Relaxed surfaces of CuZnVO4 (R3)

Miller indices refer to the conventional cell with roughly a = 14.4 Å, c = 9.6 Å. A slab's termination, or an adsorbate's site, needn't be the most stable one. Unless it was free, the lattice is the bulk crystal's, which may come from another functional.

A (11-20) slab (12 Cu, 48 O, 12 V and 12 Zn atoms), relaxed in r2SCAN+rVV10+U with the first 42 atoms held:
84
Lattice="8.8707 0 0 3.3759 8.8568 0 0 0 29.0819" pbc="T T F"
Zn 4.497 0.833 11.594
V 6.778 6.697 11.63
Cu 5.601 3.802 11.664
O 2.546 6.597 12.004
O 6.56 8.348 12.1
O 9.004 0.754 12.201
O 4.101 2.6 12.243
O 5.458 5.729 12.163
O 1.5 3.614 12.253
O 8.249 6.095 12.307
O 6.211 0.386 12.374
O 7.32 2.991 12.467
V 7.548 1.339 12.906
Zn 8.678 4.309 12.858
Cu 9.751 7.319 12.915
Cu 1.748 0.226 13.316
V 2.813 3.144 13.259
Zn 3.907 6.128 13.285
O 3.353 4.503 14.172
O 2.321 1.869 14.313
O 4.486 7.53 14.458
O 7.7 1.228 14.623
O 8.907 4.415 14.797
O 9.924 7.066 14.913
Cu 8.304 2.772 15.756
V 9.412 5.693 15.833
Zn 10.597 8.652 15.814
Zn 2.444 1.616 16.228
Cu 3.641 4.549 16.216
V 4.694 7.492 16.172
O 5.966 8.575 16.623
O 5.051 5.885 16.676
O 3.974 2.649 16.769
O 10.705 5.177 16.844
O 5.835 0.529 16.948
O 8.108 6.149 16.87
O 3.218 8.031 16.873
O 6.716 3.221 16.996
O 9.685 2.185 17.098
Cu 7.762 8.077 17.404
V 5.466 2.133 17.471
Zn 6.638 5.087 17.493
O 7.309 3.409 7.331
O 2.742 0.129 7.608
O 3.851 2.68 7.755
V 3.331 1.309 8.624
Cu 5.742 7.585 8.809
V 7.588 3.21 8.883
Zn 4.503 3.989 8.889
O 8.055 1.533 9.244
Cu 6.47 0.551 9.337
O 8.903 4.281 9.422
Zn 8.77 6.124 9.491
O 10.21 7.301 9.571
O 4.617 0.653 9.661
O 6.126 3.742 9.74
O 3.186 5.113 9.674
O 2.142 1.8 9.811
O 6.97 6.586 9.908
O 4.083 7.742 9.935
Cu 1.795 3.739 10.23
Zn 0.596 0.819 10.313
V 2.801 6.678 10.297
V 9.494 2.209 18.809
Zn 10.594 5.243 18.791
Cu 11.756 8.147 18.872
O 5.261 2.21 19.189
O 8.121 1.28 19.273
O 9.291 3.841 19.319
O 3.439 4.684 19.417
O 6.281 5.082 19.362
O 2.024 1.435 19.533
Cu 3.318 2.807 19.522
O 10.235 6.989 19.456
O 7.704 8.1 19.487
Zn 5.911 8.466 19.678
O 4.489 7.313 19.805
V 4.776 5.586 20.133
Zn 6.503 1.325 20.271
Cu 7.953 4.897 20.31
V 8.988 7.513 20.561
O 6.16 0.003 21.487
O 8.488 6.272 21.526
O 4.897 5.288 21.691

A (11-20) slab (12 Cu, 48 O, 12 V and 12 Zn atoms), relaxed in r2SCAN+rVV10+U with the first 36 atoms held:
84
Lattice="8.8707 0 0 3.3759 8.8568 0 0 0 28.7518" pbc="T T F"
O 5.294 2.168 11.839
O 9.308 3.92 11.935
O 8.205 1.301 11.998
O 6.257 5.182 12.036
O 2.126 1.667 12.142
O 10.224 7.029 12.078
O 7.623 8.043 12.087
O 3.464 4.814 12.209
O 4.573 7.419 12.302
V 4.801 5.768 12.741
Zn 5.931 8.738 12.693
Cu 3.628 2.891 12.75
Zn 6.654 1.7 13.12
V 8.937 7.572 13.094
Cu 7.871 4.655 13.151
O 6.101 0.074 14.007
O 8.445 6.297 14.148
O 7.233 3.101 14.293
O 4.953 5.657 14.458
O 6.159 8.843 14.632
O 3.801 2.638 14.748
Zn 4.473 4.223 15.649
Cu 5.557 7.2 15.591
V 3.288 1.265 15.668
V 7.442 3.063 16.007
Cu 6.388 0.121 16.051
Zn 8.567 6.044 16.063
O 7.798 1.456 16.511
O 8.713 4.146 16.458
O 10.097 7.077 16.604
O 4.582 0.749 16.678
O 1.985 1.721 16.705
O 5.966 3.603 16.708
O 3.088 4.958 16.783
O 3.969 7.649 16.831
O 6.938 6.613 16.933
O 9.382 3.897 7.546
O 1.29 0.085 7.564
Cu 0.818 1.993 7.648
O 10.083 6.678 7.587
V 9.599 5.28 8.466
Zn 10.402 8.082 8.784
O 5.263 6.204 8.862
V 4.794 7.926 8.905
Cu 3.961 4.833 9.162
O 4.149 2.792 9.363
O 8.258 5.872 9.469
O 5.879 0.512 9.561
Zn 2.698 1.677 9.645
O 2.045 4.982 9.576
O 3.231 8.023 9.644
O 0.846 2.152 9.792
O 6.8 3.236 9.772
O 6.048 8.65 9.888
Zn 6.564 5.177 10.042
V 5.596 2.147 10.132
Cu 7.94 7.75 10.067
Zn 10.608 5.264 11.443
V 9.502 2.281 11.478
Cu 11.735 8.233 11.61
Zn 0.538 0.635 17.136
V 2.717 6.563 17.296
Cu 1.627 3.637 17.363
Cu 5.145 4.19 18.484
Zn 4.669 0.878 18.689
V 6.771 6.66 18.667
O 8.946 0.934 18.925
O 11.312 6.623 18.974
O 4.157 2.662 19.209
O 5.258 6.012 19.196
O 6.835 8.266 19.165
O 1.463 3.649 19.381
O 8.056 5.664 19.415
Cu 9.394 7.079 19.421
O 6.328 0.178 19.557
Zn 8.515 3.856 19.888
V 7.882 0.742 20.16
V 2.913 3.296 20.31
Zn 3.716 6.529 20.45
O 7.731 2.363 20.73
O 3.416 4.735 21.07
O 3.306 8.364 21.141
Cu 1.399 0.68 21.341
O 2.545 2.106 21.433

A (21-31) slab (18 Cu, 72 O, 18 V and 18 Zn atoms), relaxed in r2SCAN+rVV10+U with the first 44 atoms held:
126
Lattice="8.8707 0 0 -0.6286 15.1006 0 0 0 27.2035" pbc="T T F"
Zn 0.531 6.412 11.49
Zn 6.01 12.636 11.503
Cu 2.225 9.229 11.811
Cu 8.304 0.398 11.931
O 1.206 12.866 12.118
O 7.7 2.295 12.193
O 4.873 6.906 12.335
O 2.082 7.296 12.288
Cu 6.375 5.54 12.382
Cu 3.012 13.717 12.371
O 7.48 11.998 12.556
O 4.422 12.323 12.601
O 2.321 1.879 12.771
O 8.041 6.609 12.84
Cu 1.748 3.798 12.867
Cu 7.133 10.048 13.003
V 3.403 6.698 13.216
V -0.087 12.892 13.252
O 2.59 10.341 13.448
O 3.184 5.022 13.588
O -0.593 14.509 13.556
V 7.548 3.013 13.757
O 6.211 4.105 13.772
V 4.066 11.149 13.808
O 5.337 9.981 13.926
O -0.288 9.113 14.026
O 0.134 3.864 14.099
O 2.725 14.729 14.147
V 2.813 1.258 14.305
V 8.214 7.454 14.329
Zn 4.497 4.083 14.671
O 3.562 7.585 14.682
Zn 1.098 10.298 14.675
O 0.425 12.122 14.714
O 7.32 1.769 14.928
O 4.101 2.219 14.94
Zn 8.678 0.423 15.212
O 6.721 7.334 15.191
Zn 5.191 8.499 15.176
O 0.593 6.722 15.264
O 3.857 11.93 15.334
O 1.5 1.322 15.414
Zn 0.515 4.844 15.713
Zn 3.278 13.721 15.701
O 6.863 6.695 7.92
Cu 6.003 8.473 8.015
O 7.478 14.68 8.024
O 5.186 4.478 8.141
O 4.688 9.861 8.137
O 1.474 14.688 8.087
Cu -0.253 6.106 8.24
Cu 8.07 1.391 8.45
O 1.255 5.016 8.39
O 7.747 9.464 8.56
Cu 2.906 13.518 8.587
O 4.547 14.655 8.641
Zn 6.142 13.545 8.732
Cu 7.937 11.274 8.754
Cu 3.934 3.458 8.963
V 5.833 5.77 8.99
V 0.117 14.421 8.979
O 8.444 2.991 9.256
O 2.85 11.735 9.303
V 4.314 10.774 9.461
O -0.079 12.743 9.453
O 2.403 2.671 9.623
V 1.081 3.85 9.554
O 4.66 6.875 9.553
O 5.721 11.943 9.681
O 0.022 7.406 9.949
O 5.662 1.967 10.012
V 8.295 8.987 10.127
V 5.351 0.321 10.195
O 6.655 5.1 10.423
O 0.824 0.215 10.453
Zn 1.318 11.787 10.51
Zn 7.026 3.241 10.605
O 4.081 9.752 10.814
O 0.704 9.991 10.781
Zn 2.359 1.28 10.948
Zn 5.207 8.139 10.89
O 6.052 14.536 10.938
O 3.885 0.086 11.055
O 0.97 4.573 11.123
O 6.928 9.019 11.193
Cu 5.615 1.529 16.029
Cu 2.191 7.652 16.109
O 4.663 5.108 16.364
O 1.485 9.557 16.422
O 2.106 4.007 16.48
O 4.802 14.678 16.517
Cu 3.734 10.556 16.612
Cu 0.228 12.824 16.599
O 7.624 14.232 16.575
O 7.901 4.659 16.936
Cu 6.473 6.103 16.96
O 4.629 8.923 17.019
O 1.951 13.744 17.082
Cu 1.877 2.081 17.272
V 3.254 4.942 17.358
V 6.129 14.123 17.454
O 6.146 2.487 17.696
O 2.458 6.45 17.696
O 5.822 12.444 17.867
V 1.245 10.18 18.023
O -0.084 11.33 17.984
V 7.615 3.385 18.114
O 0.067 2.179 18.154
O 6.536 7.607 18.345
O 3.257 1.034 18.406
Zn 4.494 2.445 18.505
O 2.725 10.902 18.461
Zn 7.063 11.079 18.497
V 5.265 8.603 18.626
V 2.219 14.451 18.646
O 3.668 4.117 18.778
Zn 8.838 0.485 18.912
O 6.379 14.978 18.878
Zn 4.3 11.874 19.02
Zn 2.375 7.679 19.106
O 0.955 8.891 19.075
O 5.63 10.26 19.322
O 3.419 13.537 19.429
O 0.706 14.435 19.446
O 7.405 4.019 19.562
O 4.118 7.889 19.659

A (10-10) slab (18 Cu, 72 O, 18 V and 18 Zn atoms), relaxed in r2SCAN+rVV10+U with the first 66 atoms held:
126
Lattice="9.4784 0 0 0 14.3568 0 0 0 28.6568" pbc="T T F"
O 8.634 4.94 11.575
O 2.573 5.007 11.704
V 0.78 13.071 11.692
Zn 3.958 13.096 11.65
Cu 7.153 13.128 11.735
O 2.242 13.984 11.712
O 8.892 14.125 11.686
O 5.474 14.27 11.692
O 5.402 5.101 11.813
V 5.513 1.627 11.9
Zn 8.699 1.683 11.89
Cu 2.388 1.67 11.964
Cu 0.834 5.548 12.543
V 3.94 5.539 12.614
Zn 7.118 5.491 12.612
O 6.978 2.078 12.703
O 4.138 2.131 12.806
O 3.89 7.257 12.796
O 7.298 7.43 12.788
O 0.659 7.546 12.794
Cu 5.548 8.389 12.81
V 8.672 8.466 12.805
Zn 2.38 8.447 12.858
O 0.731 2.224 12.952
O 0.731 12.054 13.088
O 4.138 11.974 13.242
O 6.978 11.911 13.339
V 5.513 11.442 14.131
Zn 8.699 11.405 14.087
Cu 2.388 11.475 14.062
O 3.911 4.834 14.183
O 8.651 9.477 14.197
O 5.491 9.731 14.31
O 0.752 4.637 14.357
O 7.071 4.886 14.441
V 0.78 2.925 14.53
O 2.332 9.506 14.474
Zn 3.958 2.948 14.573
Cu 7.153 2.859 14.558
O 2.242 2.451 15.311
O 8.892 2.403 15.446
O 5.474 2.325 15.569
O 5.474 12.119 15.719
Zn 0.799 5.918 15.795
V 7.099 5.892 15.836
O 5.732 6.946 15.83
O 2.315 7.092 15.837
O 8.892 12.186 15.848
Cu 3.993 5.949 15.879
O 8.561 6.805 15.857
V 2.353 8.805 16.045
Zn 5.54 8.862 16.035
O 2.242 12.279 15.957
Cu 8.707 8.849 16.108
Cu 7.153 12.727 16.687
O 3.818 9.257 16.847
V 0.78 12.718 16.758
Zn 3.958 12.669 16.757
O 0.731 0.078 16.94
O 4.138 0.252 16.932
O 6.978 0.367 16.939
V 5.513 1.288 16.949
Cu 2.388 1.211 16.955
Zn 8.699 1.269 17.003
O 0.979 9.309 16.951
O 7.05 9.403 17.097
O 2.995 2.32 7.377
O 6.066 12.386 7.405
O 8.822 12.191 7.592
O 1.342 0.241 8.225
V 7.395 12.751 8.325
Zn 0.808 12.853 8.533
O 7.512 0.151 8.588
V 2.763 1.284 8.56
Cu 4.648 12.479 8.623
O 4.153 0.222 8.729
Cu 9.323 1.183 8.935
O 3.78 9.47 8.875
Zn 5.869 0.886 9.013
O 7.379 4.769 9.057
O 0.691 4.787 9.224
V 8.703 4.296 9.944
O 7.253 12.063 9.954
O 2.606 2.24 10.054
Zn 2.107 4.014 10.131
Cu 5.918 4.202 10.129
O 8.727 2.532 10.153
O 3.783 11.875 10.182
O 5.559 2.289 10.304
V 3.878 10.104 10.332
O 0.806 12.085 10.274
Zn 6.99 10.413 10.748
Cu 0.777 10.172 10.934
O 5.377 9.624 11.157
O 2.531 9.568 11.33
O 8.525 9.512 11.404
O 7.086 4.869 17.261
O 0.93 4.952 17.451
O 3.81 4.863 17.561
Zn 5.478 4.15 17.875
Cu 8.819 4.032 17.951
O 5.449 2.312 18.35
V 2.308 4.342 18.371
O 0.758 12.042 18.353
O 2.323 2.571 18.453
Zn 0.419 10.202 18.535
Cu 4.23 10.251 18.546
O 7.021 11.781 18.538
O 8.537 2.257 18.638
O 3.743 12.111 18.569
V 7.037 10.02 18.73
O 5.695 9.491 19.533
O 8.493 9.564 19.529
Cu 0.576 13.613 19.709
Zn 6.776 13.139 19.774
O 2.261 4.874 19.87
O 2.371 14.278 19.941
Cu 5.508 1.229 19.971
Zn 1.742 1.725 20.009
V 3.584 13.005 20.084
O 8.292 14.194 20.122
V 8.366 1.62 20.277
O 5.161 13.759 20.477
O 6.966 2.174 20.944
O 0.295 2.083 21.127
O 3.157 11.962 21.204

A (10-11) slab (12 Cu, 48 O, 12 V and 12 Zn atoms), relaxed in r2SCAN+rVV10+U with the first 48 atoms held:
84
Lattice="8.8707 0 0 -2.7474 8.4345 0 0 0 31.5672" pbc="T T F"
Cu 4.386 3.267 11.766
O 2.59 4.193 11.779
O 6.848 1 11.933
O -1.17 6.688 12.015
O 1.197 1.014 12.383
O 2.321 7.288 12.397
O 5.835 4.342 12.641
Cu -0.523 2.124 12.651
O 4.247 1.524 12.801
V 5.561 0.42 12.929
Zn 2.444 5.525 13.187
Zn 2.555 1.374 13.71
Cu -0.566 6.534 13.923
O 0.815 5.084 14.128
V 5.466 4.739 14.279
O 3.974 5.607 14.35
O 6.101 0.356 14.565
O -0.665 2.711 14.554
O 0.036 8.213 14.818
O 2.126 2.78 14.941
O 6.716 5.714 14.956
V 0.655 3.672 15.098
O 5.294 3.301 15.208
Zn 6.654 1.965 15.482
Cu 3.641 7.076 15.677
Cu 3.628 2.905 16.302
O 1.834 6.872 16.541
V 0.541 8.003 16.45
O 0.437 4.139 16.749
Zn 6.638 6.271 16.806
O 3.801 1.072 17.135
O 5.051 7.386 17.055
O 7.233 1.702 17.291
O -0.762 7.359 17.382
Zn 1.749 5.275 17.626
O 3.464 4.375 17.655
O 6.257 4.716 17.877
Cu -1 3.49 18.013
V 7.442 0.224 18.159
V 4.801 4.423 18.745
Zn 4.473 1.138 18.958
O 3.218 8.345 18.985
O 8.713 0.408 19.317
Cu -1.109 7.917 19.304
O 1.353 5.65 19.47
O 4.953 2.903 19.553
O -0.426 3.504 19.935
O 4.573 5.664 19.92
O 5.166 3.584 7.411
O 7.248 2.005 8.513
Cu 0.143 2.49 8.674
V 5.952 3.263 8.752
O 1.811 2.963 9.279
O 6.554 4.71 9.555
Cu 6.068 6.456 9.553
Zn 3.212 1.793 9.732
O 4.93 2.434 9.929
O 1.108 5.595 9.859
O 2.659 0.066 10.124
Zn 7.328 1.058 10.145
O 5.983 8.185 10.136
V 1.339 4.13 10.572
Cu 1.234 7.247 10.84
V -1.446 8.194 11.204
O -0.153 3.641 11.335
Zn 7.243 4.862 11.46
O 3.008 0.649 20.118
O -1.347 6.12 20.154
Cu 2.851 6.789 20.228
V 0.02 5.089 20.441
Zn -0.442 1.769 20.793
Zn 5.899 6.482 21.042
O 6.863 1.256 21.7
Cu 5.279 2.157 21.717
V 2.639 1.276 21.765
O 1.045 1.752 21.892
O 3.575 2.662 22.046
O 0.409 5.216 22.065
O 2.85 7.11 22.15
O 5.638 7.421 22.562
Zn 1.057 6.884 22.669
V 4.104 8.211 22.756
O 2.94 0.036 22.907
O 6.563 0.15 24.269
